Relaxed point defects in ScAuMg2O4 (P-3m1)

Each is one defect in a periodic cell, named by the atoms that it adds and removes. Nearby atoms may have rearranged, and its site needn't be the most stable one. Unless it was free, the lattice is the bulk crystal's, which may come from another functional.

O in place of one Sc atom (Au9Mg18O37Sc8, charge -5), loosely relaxed in r2SCAN:
72
Lattice="9.7488 0 0 4.8744 8.4427 0 0 0 11.1787" pbc="T T T"
Sc 6.68 0.071 0.271
Sc 8.162 2.639 0.264
O 11.406 4.682 0.892
O 3.236 1.897 1.013
O 4.854 4.704 1.005
O 8.133 4.702 1.021
O 9.755 7.502 1.025
O 6.158 2.093 1.081
O 9.973 2.451 1.142
O 12.633 7.037 1.126
O 6.74 7.374 1.08
O 8.081 0.97 1.824
Mg 9.617 1.763 2.842
Mg 11.424 4.659 2.796
Mg 13.036 7.683 2.835
Mg 6.639 1.802 2.917
Mg 3.285 1.875 2.918
Mg 4.896 4.667 2.908
Mg 8.167 4.694 2.919
Mg 6.549 7.48 2.937
Mg 9.769 7.473 2.922
O 1.632 2.78 3.493
O 4.931 2.788 3.542
O 3.281 5.641 3.481
O 6.528 5.6 3.503
O 9.81 5.597 3.454
O 8.166 8.438 3.512
O 8.143 2.908 3.647
O 4.989 8.379 3.629
O 11.308 8.386 3.643
Au 1.641 2.798 5.512
Au 3.272 5.615 5.501
Au 6.542 5.58 5.54
Au 9.804 5.594 5.501
Au 4.92 2.78 5.58
Au 8.145 2.829 5.648
Au 4.932 8.406 5.645
Au 8.18 8.422 5.552
Au 11.367 8.413 5.645
O 1.648 2.791 7.564
O 4.93 2.776 7.642
O 3.274 5.607 7.554
O 6.563 5.577 7.585
O 9.788 5.598 7.557
O 8.193 8.407 7.595
O 8.16 2.757 7.678
O 4.898 8.422 7.693
O 11.433 8.431 7.676
Mg 3.281 3.726 8.106
Mg 4.92 6.518 8.139
Mg 1.681 0.91 8.151
Mg 9.778 3.725 8.16
Mg 8.173 6.532 8.162
Mg 11.406 6.543 8.15
Mg 4.93 0.898 8.258
Mg 8.165 0.906 8.337
Mg 6.557 3.715 8.252
O 1.886 1.04 9.993
O 3.242 3.758 9.993
O 9.747 3.784 10.04
O 4.924 6.299 9.984
O 11.347 6.557 10.032
O 4.894 0.928 10.142
O 6.519 3.757 10.135
O 8.155 6.557 10.057
O 7.901 1.074 10.173
Sc 1.625 2.79 11.047
Sc 4.85 2.839 11.042
Sc 3.277 5.651 11.037
Sc 3.214 0.014 11.15
Sc 9.789 5.614 11.128
Sc 6.477 5.667 11.145

O in place of one Sc atom (Au9Mg18O37Sc8, charge -4, atomic moments summing to 0.9 μB), loosely relaxed in r2SCAN:
72
Lattice="9.7488 0 0 4.8744 8.4427 0 0 0 11.1787" pbc="T T T"
Sc 8.231 2.665 0.146
Sc 11.569 8.437 0.154
O 11.43 4.665 0.916
O 3.295 1.879 1.027
O 4.9 4.662 1.022
O 8.186 4.671 1.015
O 9.808 7.476 1.019
O 6.268 2.038 1.131
O 9.995 2.297 1.106
O 12.774 7.089 1.108
O 6.792 7.343 1.084
O 7.971 1.014 1.696
Mg 11.38 4.682 2.824
Mg 9.619 1.846 2.878
Mg 3.228 1.894 2.934
Mg 4.849 4.701 2.929
Mg 8.118 4.724 2.916
Mg 6.487 7.513 2.924
Mg 9.713 7.493 2.92
Mg 12.953 7.625 2.889
Mg 6.534 1.855 3.025
O 3.236 0.015 3.511
O 11.336 2.813 3.508
O 6.481 5.632 3.503
O 9.764 5.619 3.467
O 12.977 5.655 3.506
O 4.859 2.824 3.557
O 8.098 2.911 3.609
O 4.89 8.431 3.551
O 11.271 8.417 3.614
Au 1.629 2.81 5.534
Au 3.252 5.618 5.531
Au 6.523 5.604 5.543
Au 9.789 5.605 5.517
Au 4.893 2.803 5.599
Au 8.133 2.842 5.626
Au 4.893 8.429 5.595
Au 8.156 8.436 5.553
Au 11.344 8.418 5.631
O 1.653 2.795 7.585
O 3.276 5.607 7.583
O 6.563 5.584 7.588
O 9.795 5.6 7.576
O 8.192 8.409 7.596
O 4.932 2.778 7.656
O 8.16 2.78 7.657
O 4.902 8.423 7.654
O 11.416 8.427 7.661
Mg 3.289 3.725 8.129
Mg 4.925 6.526 8.145
Mg 1.68 0.908 8.153
Mg 9.782 3.727 8.163
Mg 8.175 6.535 8.159
Mg 11.41 6.547 8.164
Mg 4.922 0.903 8.263
Mg 8.16 0.914 8.27
Mg 6.554 3.726 8.254
O 1.937 1.025 9.996
O 3.31 3.723 10.028
O 4.963 6.261 9.99
O 7.922 1.063 10.118
O 6.564 3.719 10.149
O 9.78 3.747 10.055
O 8.196 6.534 10.061
O 11.401 6.553 10.056
O 4.946 0.911 10.159
Sc 1.674 2.755 11.061
Sc 4.889 2.816 11.074
Sc 3.334 5.627 11.058
Sc 6.519 5.65 11.148
Sc 9.817 5.599 11.144
Sc 8.124 8.429 11.151

O in place of one Au atom (Au8Mg18O37Sc9, charge -1), loosely relaxed in r2SCAN:
72
Lattice="9.7488 0 0 4.8744 8.4427 0 0 0 11.1787" pbc="T T T"
Sc 4.876 2.807 0.034
Sc 3.252 5.628 0.028
Sc 6.5 5.629 0.028
Sc 8.12 8.432 0.034
Sc 11.382 8.431 0.033
Sc 4.879 8.434 0.064
O 9.752 1.965 1.009
O 3.249 1.88 1.072
O 6.504 1.88 1.07
O 4.876 4.675 1.077
O 8.138 4.682 1.053
O 11.366 4.682 1.054
O 6.552 7.458 1.064
O 9.752 7.493 1.067
O 12.95 7.457 1.064
O 9.748 0.201 2.884
Mg 3.24 1.876 3.024
Mg 6.515 1.877 3.022
Mg 9.751 2.076 2.969
Mg 4.878 4.685 3.034
Mg 8.116 4.733 3
Mg 11.386 4.732 3.002
Mg 9.751 7.523 3.02
Mg 6.457 7.516 3.088
Mg 13.044 7.515 3.092
O 4.878 2.8 3.546
O 9.752 5.642 3.536
O 3.243 0.002 3.558
O 6.51 0.004 3.559
O 8.102 2.87 3.563
O 11.401 2.869 3.566
O 3.253 5.614 3.555
O 6.503 5.616 3.554
O 4.881 8.022 4.312
Au 3.247 0.003 5.625
Au 6.499 0.009 5.627
Au 1.633 2.807 5.625
Au 4.878 2.801 5.612
Au 8.114 2.812 5.626
Au 3.255 5.614 5.619
Au 6.5 5.618 5.621
Au 9.749 5.636 5.603
O 3.259 0.002 7.685
O 6.498 0.004 7.686
O 1.64 2.799 7.679
O 4.878 2.803 7.677
O 8.114 2.799 7.683
O 3.26 5.615 7.676
O 6.497 5.614 7.681
O 9.752 5.627 7.666
O 4.877 8.432 7.817
Mg 1.587 0.899 8.2
Mg 4.878 0.933 8.222
Mg 8.169 0.901 8.204
Mg 3.259 3.744 8.203
Mg 6.496 3.743 8.207
Mg 9.752 3.736 8.169
Mg 4.879 6.605 8.203
Mg 8.118 6.565 8.193
Mg 11.388 6.565 8.19
O 9.752 3.769 10.121
O 8.132 6.56 10.148
O 11.371 6.559 10.146
O 1.645 0.935 10.193
O 4.876 0.936 10.173
O 8.109 0.933 10.196
O 3.265 3.748 10.154
O 6.488 3.747 10.157
O 4.876 6.546 10.199
Sc 1.631 2.815 11.165
Sc 8.124 2.815 11.165
Sc 9.752 5.625 11.178

O in place of one Au atom (Au8Mg18O37Sc9, charge -3), loosely relaxed in r2SCAN:
72
Lattice="9.7488 0 0 4.8744 8.4427 0 0 0 11.1787" pbc="T T T"
Sc 4.9 2.827 0.027
Sc 3.286 0.015 0.057
Sc 1.66 2.835 0.056
O 9.761 1.905 0.931
O 6.526 7.497 0.927
O 13.014 7.509 0.939
O 8.149 4.705 1.015
O 9.775 7.484 1.05
O 3.311 1.911 1.123
O 6.508 1.906 1.069
O 4.903 4.684 1.07
O 11.37 4.72 1.057
Mg 9.771 1.834 2.908
Mg 6.472 7.546 2.904
Mg 13.095 7.56 2.946
Mg 6.535 1.881 3.011
Mg 4.89 4.719 3.015
Mg 8.148 4.709 2.953
Mg 11.397 4.719 3.005
Mg 9.789 7.513 2.994
Mg 3.267 1.884 3.056
O 0.051 0.029 3.34
O 6.538 0 3.468
O 4.909 2.832 3.541
O 8.167 2.839 3.481
O 11.374 2.834 3.497
O 9.76 5.64 3.521
O 6.536 5.655 3.48
O 13.013 5.662 3.48
O 8.144 8.427 3.483
Au 8.161 2.806 5.547
Au 6.505 5.657 5.545
Au 1.628 2.804 5.567
Au 4.89 2.81 5.61
Au 9.74 5.632 5.59
Au 12.971 5.642 5.577
Au 8.136 8.43 5.559
Au 11.38 8.416 5.568
O 13.709 7.894 6.483
O 3.247 0.004 7.634
O 1.637 2.801 7.632
O 8.13 2.764 7.607
O 6.459 5.646 7.605
O 4.873 2.803 7.674
O 3.191 5.523 7.673
O 9.718 5.609 7.654
O 11.264 8.44 7.674
Mg 8.241 0.742 7.877
Mg 4.767 6.749 7.903
Mg 11.384 6.569 8.141
Mg 4.858 0.943 8.234
Mg 3.257 3.723 8.232
Mg 6.508 3.747 8.162
Mg 9.747 3.715 8.165
Mg 8.09 6.571 8.165
Mg 1.69 0.969 8.257
O 0.127 0.075 8.72
O 7.963 1.031 10.117
O 6.508 3.755 10.113
O 9.781 3.772 10.107
O 4.874 6.377 10.106
O 8.156 6.581 10.107
O 11.369 6.561 10.111
O 4.876 0.964 10.175
O 1.888 1.088 10.202
O 3.274 3.739 10.174
Sc 0.023 0.014 10.752
Sc 8.134 2.8 11.139
Sc 6.494 5.64 11.138
Sc 9.766 5.635 11.147
Sc 6.54 0.014 11.159
Sc 3.284 5.652 11.158

O in place of one Au atom (Au8Mg18O37Sc9, charge -2, atomic moments summing to 0.9 μB), loosely relaxed in r2SCAN:
72
Lattice="9.7488 0 0 4.8744 8.4427 0 0 0 11.1787" pbc="T T T"
Sc 3.28 0.014 0.049
Sc 1.657 2.829 0.049
Sc 4.894 2.822 0.013
O 9.758 1.883 0.926
O 6.511 7.504 0.925
O 13.023 7.515 0.929
O 8.146 4.7 1.013
O 9.776 7.49 1.047
O 3.31 1.908 1.106
O 6.509 1.896 1.06
O 4.899 4.683 1.061
O 11.375 4.716 1.052
Mg 9.768 1.824 2.909
Mg 6.463 7.549 2.907
Mg 13.093 7.559 2.922
Mg 3.267 1.888 3.039
Mg 6.535 1.883 3.005
Mg 4.896 4.719 3.006
Mg 8.148 4.707 2.958
Mg 11.393 4.717 2.999
Mg 9.783 7.514 2.992
O 0.038 0.022 3.379
O 4.907 2.832 3.545
O 8.167 2.833 3.484
O 11.372 2.83 3.496
O 9.762 5.642 3.52
O 6.535 5.658 3.481
O 13.015 5.664 3.497
O 8.138 8.434 3.488
O 11.416 8.441 3.494
Au 8.16 2.808 5.547
Au 6.516 5.655 5.543
Au 1.627 2.81 5.558
Au 4.896 2.813 5.605
Au 9.737 5.635 5.583
Au 12.98 5.627 5.567
Au 8.12 8.441 5.555
Au 11.375 8.419 5.568
O 13.822 7.984 6.59
O 3.257 0 7.619
O 1.634 2.811 7.617
O 8.118 2.765 7.607
O 6.456 5.639 7.603
O 9.703 5.598 7.644
O 12.938 5.555 7.635
O 11.288 8.417 7.64
O 4.868 2.801 7.666
Mg 8.187 0.803 8.026
Mg 4.791 6.681 8.02
Mg 11.351 6.545 8.148
Mg 4.87 0.934 8.216
Mg 3.253 3.739 8.213
Mg 6.503 3.748 8.163
Mg 9.737 3.71 8.162
Mg 8.085 6.568 8.162
Mg 1.717 0.985 8.251
O 0.141 0.075 8.635
O 7.978 1.014 10.094
O 6.51 3.756 10.117
O 9.777 3.768 10.108
O 4.869 6.394 10.091
O 8.153 6.578 10.108
O 11.372 6.56 10.104
O 4.882 0.952 10.157
O 1.862 1.073 10.193
O 3.268 3.747 10.156
Sc 0.035 0.012 10.762
Sc 8.138 2.8 11.149
Sc 6.497 5.642 11.148
Sc 9.765 5.633 11.149
Sc 6.534 0.008 11.166
Sc 3.278 5.647 11.167

Mg in place of one O atom (Au9Mg19O35Sc9, charge +2), loosely relaxed in r2SCAN:
72
Lattice="9.7488 0 0 4.8744 8.4427 0 0 0 11.1787" pbc="T T T"
Sc 9.749 5.641 0.028
O 3.253 1.881 1.033
O 6.495 1.882 1.034
O 4.874 4.704 0.965
O 6.477 7.518 1.05
O 9.747 7.527 1.04
O 9.749 1.861 1.056
O 8.099 4.713 1.05
O 11.401 4.714 1.057
O 13.019 7.52 1.056
Mg 4.872 4.633 2.837
Mg 3.261 1.915 2.974
Mg 6.486 1.919 2.976
Mg 9.751 2.096 2.957
Mg 8.087 4.784 2.979
Mg 11.415 4.783 2.989
Mg 6.57 7.604 2.954
Mg 9.747 7.552 2.974
Mg 12.927 7.613 2.964
O 3.277 0.053 3.534
O 6.464 0.058 3.537
O 4.872 2.855 3.53
O 8.081 2.91 3.518
O 11.421 2.907 3.522
O 9.751 5.674 3.535
O 3.362 5.721 3.634
O 6.391 5.709 3.617
Mg 4.894 6.391 4.841
Au 9.742 0.405 5.002
Au 3.236 0.007 5.586
Au 6.484 0.019 5.59
Au 1.637 2.785 5.577
Au 8.132 2.785 5.571
Au 4.872 2.877 5.583
Au 9.751 5.647 5.595
Au 6.92 5.404 5.749
Au 12.598 5.449 5.75
O 4.871 8.37 7.443
O 1.609 2.76 7.62
O 4.874 2.806 7.63
O 8.148 2.756 7.616
O 9.747 5.602 7.643
O 8.115 8.421 7.631
O 11.37 8.427 7.634
O 6.547 5.567 7.759
O 12.942 5.575 7.761
Mg 1.566 0.864 8.135
Mg 8.176 0.862 8.136
Mg 4.867 0.924 8.164
Mg 3.233 3.676 8.217
Mg 6.52 3.668 8.217
Mg 9.752 3.718 8.204
Mg 4.873 6.556 8.16
Mg 8.151 6.57 8.233
Mg 11.339 6.576 8.236
O 1.615 0.944 10.112
O 4.873 0.941 10.12
O 8.131 0.943 10.113
O 3.236 3.742 10.146
O 6.513 3.739 10.145
O 4.874 6.588 10.109
O 9.75 3.763 10.157
O 8.139 6.584 10.161
O 11.358 6.585 10.164
Sc 9.748 0.01 11.138
Sc 4.874 2.804 11.145
Sc 6.502 5.639 11.125
Sc 12.995 5.64 11.128
Sc 3.25 0.018 11.161
Sc 6.497 0.018 11.165
Sc 1.631 2.817 11.172
Sc 8.119 2.816 11.171

Mg in place of one O atom (Au9Mg19O35Sc9, charge +4), loosely relaxed in r2SCAN:
72
Lattice="9.7488 0 0 4.8744 8.4427 0 0 0 11.1787" pbc="T T T"
Sc 4.876 2.769 0.03
Sc 3.251 5.602 0.048
Sc 6.497 5.601 0.043
O 3.195 1.88 0.969
O 6.557 1.882 0.97
O 4.875 4.662 1.034
O 6.452 7.494 0.978
O 9.751 7.467 1.002
O 13.05 7.497 0.978
O 8.226 4.52 1.115
O 11.272 4.516 1.115
Mg 9.746 3.707 2.17
Mg 3.203 1.908 2.942
Mg 6.539 1.914 2.942
Mg 6.458 7.628 2.941
Mg 13.043 7.628 2.942
Mg 4.872 4.714 2.982
Mg 9.755 7.512 2.979
Mg 7.91 4.878 3.183
Mg 11.586 4.864 3.189
O 4.87 2.828 3.448
O 8.235 2.929 3.425
O 11.251 2.915 3.423
O 9.751 5.516 3.409
O 3.249 0.028 3.477
O 6.509 0.035 3.48
O 3.391 5.797 3.533
O 6.351 5.799 3.54
O 9.752 0.062 3.589
Mg 9.734 1.86 4.168
Au 4.875 2.789 5.512
Au 9.757 5.556 5.53
Au 8.136 8.441 5.547
Au 6.507 0.005 5.55
Au 1.811 2.95 5.603
Au 7.937 2.981 5.609
Au 3.282 5.686 5.586
Au 6.446 5.683 5.594
Au 4.889 8.27 5.678
O 4.874 2.768 7.568
O 3.237 5.604 7.623
O 6.503 5.605 7.63
O 9.752 5.58 7.595
O 8.135 8.402 7.611
O 11.374 8.408 7.614
O 1.664 2.791 7.666
O 8.086 2.803 7.672
O 4.879 8.37 7.729
Mg 1.644 0.891 8.127
Mg 4.878 0.904 8.14
Mg 8.117 0.899 8.125
Mg 3.3 3.742 8.113
Mg 6.446 3.743 8.117
Mg 9.753 3.709 8.139
Mg 8.131 6.53 8.143
Mg 11.368 6.536 8.146
Mg 4.87 6.484 8.16
O 1.578 0.931 10.134
O 4.877 0.92 10.129
O 8.179 0.934 10.134
O 3.318 3.777 10.081
O 6.43 3.777 10.082
O 4.872 6.439 10.118
O 8.112 6.495 10.141
O 11.388 6.498 10.142
O 9.75 3.634 10.165
Sc 1.808 2.838 10.887
Sc 7.943 2.84 10.885
Sc 4.877 8.232 10.948
Sc 9.75 5.652 11.09
Sc 8.133 8.414 11.155
Sc 11.37 8.416 11.156

Mg in place of one O atom (Au9Mg19O35Sc9, charge -2), relaxed in r2SCAN:
72
Lattice="9.7488 0 0 4.8744 8.4427 0 0 0 11.1787" pbc="T T T"
Sc 3.237 0.022 0.003
O 9.723 2.168 0.401
O 8.352 4.555 0.383
O 11.231 4.64 0.711
O 3.237 1.924 0.898
O 6.543 1.922 0.869
O 9.763 7.506 0.877
O 4.916 4.727 1.081
O 6.482 7.524 1.083
O 13.027 7.551 1.074
Mg 9.569 3.681 1.694
Mg 6.593 1.97 2.841
Mg 9.721 7.424 2.836
Mg 3.119 1.953 2.86
O 11.172 2.911 2.938
Mg 11.489 4.801 2.879
O 9.692 5.483 2.927
O 8.273 2.952 3.029
Mg 4.955 4.713 3
Mg 6.499 7.551 3.003
Mg 13.025 7.607 2.995
O 3.278 0.047 3.407
O 6.451 0.039 3.378
O 4.851 2.807 3.411
O 3.339 5.706 3.462
O 9.767 0.071 3.569
O 6.536 5.681 3.586
Mg 9.754 2.023 3.905
Mg 8.226 4.709 3.9
Au 3.268 0.022 5.496
Au 4.789 2.801 5.512
Au 11.27 8.416 5.471
Au 10.246 5.496 5.641
Au 3.319 5.666 5.556
Au 4.88 8.382 5.64
Au 7.63 2.675 5.714
Au 1.896 2.777 5.72
Au 6.419 5.706 5.653
O 4.816 2.815 7.6
O 3.28 5.652 7.632
O 8.108 8.437 7.581
O 11.329 8.416 7.567
O 0.003 0.004 7.689
Mg 9.741 3.769 7.719
O 6.476 5.659 7.692
Mg 4.853 0.934 8.141
Mg 1.62 1.021 8.142
Mg 8.094 0.955 8.1
Mg 6.485 3.749 8.117
Mg 11.333 6.52 8.137
Mg 3.187 3.772 8.173
Mg 8.134 6.565 8.177
Mg 4.863 6.59 8.266
O 8.206 2.878 8.529
O 9.713 5.506 8.627
O 11.224 2.929 8.663
O 8.091 0.706 10.039
O 6.267 3.873 10.05
O 1.676 0.751 10.089
O 4.88 0.967 10.077
O 3.439 3.898 10.108
O 7.953 6.743 10.106
O 11.573 6.685 10.085
O 4.896 6.599 10.184
Sc 7.947 2.729 10.616
Sc 9.755 5.841 10.741
Sc 1.789 2.753 10.759
Sc 9.759 0.049 11.147
Sc 6.527 0.013 11.157
Sc 4.882 2.861 11.163
Sc 6.526 5.645 11.158
Sc 3.281 5.672 11.17

Mg in place of one O atom (Au9Mg19O35Sc9, charge -4), relaxed in r2SCAN:
72
Lattice="9.7488 0 0 4.8744 8.4427 0 0 0 11.1787" pbc="T T T"
Sc 6.484 0.008 0.034
Sc 4.867 2.825 0.037
Sc 6.488 5.635 0.034
Sc 9.748 5.641 0.027
Sc 12.998 5.632 0.024
Sc 8.117 8.442 0.037
O 8.106 4.698 0.947
O 11.396 4.701 0.949
O 13.005 7.492 0.942
O 3.257 1.89 0.963
O 6.469 1.888 0.973
O 6.496 7.481 0.975
O 4.866 4.699 1.101
O 9.744 7.506 1.085
Mg 9.749 1.875 1.883
Mg 3.148 1.906 2.909
Mg 6.592 1.911 2.917
Mg 8.155 4.59 2.887
Mg 11.351 4.593 2.892
Mg 6.42 7.57 2.924
Mg 13.066 7.583 2.885
Mg 4.87 4.698 3.02
Mg 9.745 7.505 3.022
O 9.739 0.274 3.083
O 8.356 2.684 3.075
O 11.136 2.682 3.079
O 4.868 2.785 3.445
O 6.544 5.626 3.431
O 9.753 5.598 3.446
O 12.959 5.662 3.417
O 3.224 0.016 3.46
O 6.523 0.013 3.451
Mg 9.736 1.888 4.365
Au 3.189 0.036 5.541
Au 6.563 0.028 5.531
Au 4.865 2.79 5.546
Au 6.583 5.585 5.535
Au 9.767 5.553 5.526
Au 12.924 5.703 5.517
Au 7.654 2.945 5.696
Au 2.079 2.995 5.678
Au 5.076 7.952 5.669
O 4.868 2.801 7.641
O 6.526 5.621 7.639
O 9.755 5.648 7.605
O 12.979 5.651 7.624
O 8.137 8.433 7.619
O 11.351 8.437 7.61
Mg 1.618 0.931 8.132
Mg 8.103 0.955 8.13
Mg 3.249 3.766 8.144
Mg 9.75 3.759 8.125
Mg 4.882 6.563 8.133
Mg 4.867 0.936 8.191
Mg 6.481 3.755 8.167
Mg 8.133 6.566 8.186
Mg 11.37 6.576 8.188
O 9.724 0.005 8.446
O 1.624 2.815 8.452
O 8.12 2.834 8.456
O 1.774 0.842 10.123
O 4.867 0.924 10.12
O 7.948 0.863 10.124
O 3.419 3.849 10.102
O 6.323 3.847 10.117
O 9.75 3.943 10.122
O 4.881 6.375 10.097
O 8.137 6.581 10.116
O 11.353 6.583 10.115
Sc 1.689 2.858 10.656
Sc 8.056 2.868 10.667
Sc 4.854 8.37 10.65

Mg in place of one O atom (Au9Mg19O35Sc9, charge +3, atomic moments summing to 0.4 μB), loosely relaxed in r2SCAN:
72
Lattice="9.7488 0 0 4.8744 8.4427 0 0 0 11.1787" pbc="T T T"
Sc 4.875 2.778 0.014
Sc 3.248 5.604 0.041
Sc 6.498 5.604 0.036
O 3.211 1.877 0.958
O 6.54 1.878 0.959
O 4.874 4.665 1.038
O 6.475 7.487 1.002
O 9.751 7.482 1.008
O 13.028 7.488 1
O 8.24 4.536 1.104
O 11.258 4.533 1.104
Mg 9.746 3.397 1.987
Mg 3.193 1.93 2.923
Mg 6.548 1.933 2.924
Mg 4.873 4.715 2.994
Mg 6.476 7.598 2.957
Mg 9.753 7.563 2.983
Mg 13.027 7.597 2.957
Mg 7.997 4.869 3.106
Mg 11.496 4.86 3.11
O 8.24 2.921 3.437
O 11.244 2.91 3.435
O 3.237 0.059 3.485
O 6.52 0.062 3.486
O 4.87 2.825 3.454
O 9.749 5.625 3.46
O 3.338 5.747 3.528
O 6.404 5.748 3.536
O 4.878 8.438 3.615
Mg 9.735 1.817 4.135
Au 4.873 2.796 5.52
Au 9.755 5.623 5.55
Au 3.256 0.016 5.55
Au 6.513 0.021 5.553
Au 1.781 2.953 5.594
Au 7.958 2.98 5.598
Au 6.464 5.66 5.596
Au 13.012 5.666 5.587
Au 4.893 8.24 5.692
O 4.875 2.782 7.582
O 3.247 5.615 7.635
O 6.499 5.615 7.642
O 9.752 5.609 7.611
O 8.136 8.412 7.613
O 11.374 8.416 7.615
O 1.662 2.801 7.66
O 8.088 2.808 7.663
O 4.881 8.377 7.73
Mg 1.643 0.899 8.125
Mg 4.88 0.913 8.141
Mg 8.12 0.903 8.122
Mg 6.455 3.75 8.137
Mg 9.752 3.733 8.113
Mg 3.294 3.75 8.132
Mg 4.872 6.501 8.203
Mg 8.128 6.543 8.158
Mg 11.373 6.546 8.16
O 1.594 0.908 10.113
O 4.876 0.916 10.118
O 8.161 0.909 10.113
O 9.749 3.691 10.104
O 3.296 3.773 10.097
O 6.454 3.774 10.099
O 8.111 6.505 10.144
O 11.388 6.506 10.145
O 4.875 6.49 10.157
Sc 1.741 2.801 10.9
Sc 8.008 2.802 10.901
Sc 4.876 8.305 11.049
Sc 9.749 5.643 11.109
Sc 8.134 8.417 11.158
Sc 11.366 8.419 11.157

Mg in place of one O atom (Au9Mg19O35Sc9, charge -1, atomic moments summing to 0.7 μB), loosely relaxed in r2SCAN:
72
Lattice="9.7488 0 0 4.8744 8.4427 0 0 0 11.1787" pbc="T T T"
Sc 3.237 0.016 0.021
Sc 6.513 5.647 0.005
O 9.733 2.16 0.364
O 8.348 4.555 0.45
O 11.219 4.632 0.711
O 3.233 1.924 0.899
O 6.53 1.916 0.863
O 9.758 7.482 0.9
O 4.881 4.725 1.085
O 6.466 7.538 1.085
O 13.025 7.541 1.077
Mg 9.611 3.614 1.679
Mg 6.602 1.982 2.821
Mg 11.509 4.822 2.778
Mg 3.146 1.974 2.867
O 11.186 2.925 2.931
Mg 9.751 7.469 2.863
O 8.275 2.953 2.997
Mg 4.911 4.742 3.001
Mg 6.474 7.626 2.997
Mg 13.036 7.631 2.997
O 9.747 5.54 3.06
O 3.287 0.059 3.422
O 6.476 0.08 3.412
O 4.893 2.832 3.423
O 13.047 5.731 3.47
O 9.751 0.137 3.596
O 6.463 5.76 3.558
Mg 8.116 4.771 3.677
Mg 9.763 2.095 3.946
Au 6.465 0.032 5.478
Au 4.956 2.81 5.522
Au 10.138 4.697 5.519
Au 12.935 5.661 5.545
Au 8.165 8.409 5.498
Au 6.378 5.783 5.633
Au 14.604 8.434 5.647
Au 2.184 2.622 5.676
Au 7.745 3.077 5.738
O 11.333 8.422 7.541
O 4.859 2.816 7.604
O 12.972 5.649 7.613
O 8.128 8.414 7.569
O 9.735 0.013 7.681
O 6.441 5.686 7.675
Mg 9.716 3.753 7.864
Mg 8.08 0.937 8.137
Mg 4.858 0.934 8.151
Mg 1.633 0.968 8.157
Mg 3.205 3.765 8.156
Mg 6.476 3.789 8.159
Mg 11.334 6.549 8.167
Mg 4.819 6.588 8.25
Mg 8.089 6.569 8.214
O 8.166 2.851 8.545
O 11.251 2.885 8.607
O 9.707 5.549 8.564
O 1.691 0.73 10.09
O 8.07 0.691 10.059
O 4.874 0.954 10.084
O 3.435 3.894 10.092
O 6.268 3.89 10.081
O 7.951 6.724 10.134
O 11.553 6.681 10.098
O 4.888 6.594 10.171
Sc 7.932 2.723 10.643
Sc 1.798 2.734 10.727
Sc 9.744 5.831 10.755
Sc 9.756 0.042 11.136
Sc 6.517 -0.001 11.172
Sc 4.869 2.862 11.161
Sc 3.282 5.67 11.153

Mg in place of one O atom (Au9Mg19O35Sc9, charge -3, atomic moments summing to 0.4 μB), loosely relaxed in r2SCAN:
72
Lattice="9.7488 0 0 4.8744 8.4427 0 0 0 11.1787" pbc="T T T"
Sc 6.482 0.005 0.032
Sc 4.869 2.824 0.047
Sc 3.25 5.63 0.036
Sc 6.49 5.633 0.044
Sc 9.747 5.643 0.028
Sc 8.123 8.442 0.036
O 3.244 1.907 0.948
O 8.099 4.678 0.936
O 11.399 4.68 0.935
O 13.025 7.497 0.93
O 6.487 1.905 0.955
O 6.472 7.491 0.953
O 4.867 4.697 1.094
O 9.743 7.508 1.085
Mg 9.75 1.873 1.968
Mg 3.154 1.906 2.912
Mg 6.589 1.908 2.915
Mg 8.153 4.596 2.892
Mg 11.35 4.6 2.893
Mg 6.425 7.569 2.919
Mg 13.063 7.578 2.888
Mg 4.87 4.698 3.02
Mg 9.746 7.507 3.035
O 9.741 0.269 3.069
O 8.355 2.684 3.059
O 11.138 2.685 3.064
O 4.872 2.783 3.429
O 6.543 5.632 3.415
O 9.752 5.597 3.448
O 12.957 5.66 3.403
O 3.22 0.018 3.46
O 6.527 0.015 3.453
Mg 9.736 1.888 4.407
Au 3.171 0.045 5.549
Au 6.583 0.035 5.539
Au 4.877 2.782 5.53
Au 9.764 5.542 5.534
Au 6.59 5.6 5.519
Au 12.903 5.702 5.503
Au 2.08 2.973 5.67
Au 7.683 2.961 5.691
Au 5.037 7.96 5.664
O 4.87 2.797 7.624
O 6.527 5.625 7.621
O 9.752 5.635 7.622
O 12.971 5.65 7.607
O 8.125 8.439 7.635
O 11.364 8.441 7.627
Mg 8.113 0.953 8.15
Mg 3.26 3.77 8.115
Mg 6.472 3.761 8.142
Mg 9.747 3.751 8.144
Mg 4.878 6.55 8.105
Mg 1.614 0.937 8.151
Mg 4.869 0.935 8.181
Mg 8.129 6.566 8.18
Mg 11.368 6.574 8.183
O 1.638 2.825 8.458
O 8.103 2.838 8.465
O 14.604 8.428 8.458
O 4.868 0.928 10.12
O 3.43 3.859 10.089
O 6.312 3.857 10.105
O 4.877 6.359 10.084
O 8.135 6.581 10.12
O 11.354 6.582 10.12
O 1.727 0.875 10.18
O 8.003 0.887 10.182
O 9.748 3.884 10.178
Sc 1.745 2.89 10.633
Sc 8 2.896 10.645
Sc 4.861 8.305 10.629
